Relaxed crystal structures

Fe2O(SO4)2 (Cmce), relaxed in r2SCAN+U:
{"group": "Cmce", "cell": {"a": 6.377, "b": 7.539, "c": 13.349}, "sites": [["Fe", "8f", 0, 0.122, 0.1127], ["S", "8f", 0, 0.0423, 0.3469], ["O", "4a", 0, 0, 0], ["O", "8f", 0, 0.0161, 0.7596], ["O", "8f", 0, 0.1188, 0.5901], ["O", "16g", 0.1853, 0.1519, 0.3682]]}

DyFeO3 (Pm-3m), relaxed in r2SCAN+U:
{"group": "Pm-3m", "cell": {"a": 3.834}, "sites": [["Dy", "1b", 0.5, 0.5, 0.5], ["Fe", "1a", 0, 0, 0], ["O", "3d", 0.5, 0, 0]]}
